Computed properties of Ni5SiAs (P4/mmm)

Ni5SiAs was built from Ni5GaAs (P4/mmm; itself a constructed crystal) by replacing Ga by Si.

How was it computed?
Our DFT code relaxed the cell in r2SCAN, with our DFT code's soft PAW datasets, plane waves to 500 eV, Gaussian smearing of 0.1 eV. That geometry also served for the hybrid HSE06 (our DFT code). A copy was also relaxed with PBEsol (our DFT code) and the machine-learned potential SevenNet-l3i5.

Computing times, on virtual CPUs of a shared AMD EPYC server
Method | k-points | One run
r2SCAN (our DFT code) | 10×10×6 | 65 s on 1 CPU
PBEsol (our DFT code) | 10×10×6 | 41 s on 1 CPU
LAK (VASP) | 10×10×6 | not given
HSE06 (our DFT code) | 8×8×5 | 1.8 min on 4 CPUs
SevenNet-l3i5 | n/a | under 1 s on 1 CPU
PBEsol+DMFT (w2dynamics) | 14×14×8 | not given
One run is the wall time to compute the 7-atom cell from scratch, at fixed geometry with those k-points, plus any analysis of its bands, orbitals and charges, which differs between methods. DMFT's k-points and times are for primitive cells, which can have fewer atoms, and one run covers its bands and all the iterations of its loop.

The properties listed below are for a state with no moment on Ni. HSE06 tends to make a metal's bands too wide and its moments too large, so a GGA is often nearer to measurement. The density of states is a broadened average over interpolated bands, and can be 20% or more from the value at the Fermi level itself.

What does the calculation predict?
Property | Method and value
Formation energy (eV/atom) | r2SCAN gives −0.344, PBEsol gives −0.398, SevenNet-l3i5 gives −0.369
Volume per atom (Å³) | r2SCAN gives 11.57, PBEsol gives 11.48, SevenNet-l3i5 gives 12.02
Bulk modulus (GPa) | PBEsol gives 206, SevenNet-l3i5 gives 172
Density of states at E_F (states/eV per atom) | r2SCAN gives 0.55, HSE06 gives 0.37, PBEsol gives 0.56
Shear modulus (GPa) | PBEsol gives 76, SevenNet-l3i5 gives 57
Debye temperature from elasticity (K) | PBEsol gives 451, SevenNet-l3i5 gives 394
Highest phonon at Γ (cm⁻¹) | PBEsol gives 329, SevenNet-l3i5 gives 292

It has no band gap in r2SCAN, and the states at the Fermi level are mainly Ni d. It has none in HSE06 either. Dynamical mean-field theory (PBEsol+DMFT in w2dynamics; U = 8.5 eV and J = 0.93 eV on Ni d; a static U of 2 eV on As p) describes the paramagnet at 600 K. Such results depend on U and J, and some true Mott insulators stay metals. The paramagnet is a Fermi liquid. It has a mass enhancement of 1.3 and no large unscreened d moment.

What is known of its stability?
At 0 K, PBEsol finds an imaginary vibration in a supercell of 224 atoms, which may only come from too few k-points.

Where are the atoms?
Tetragonal, P4/mmm (No. 123), with a = 3.584 Å, c = 6.307 Å
Ni 1a (0, 0, 0), 4i (0, 1/2, 0.261)
Si 1c (1/2, 1/2, 0)
As 1b (0, 0, 1/2)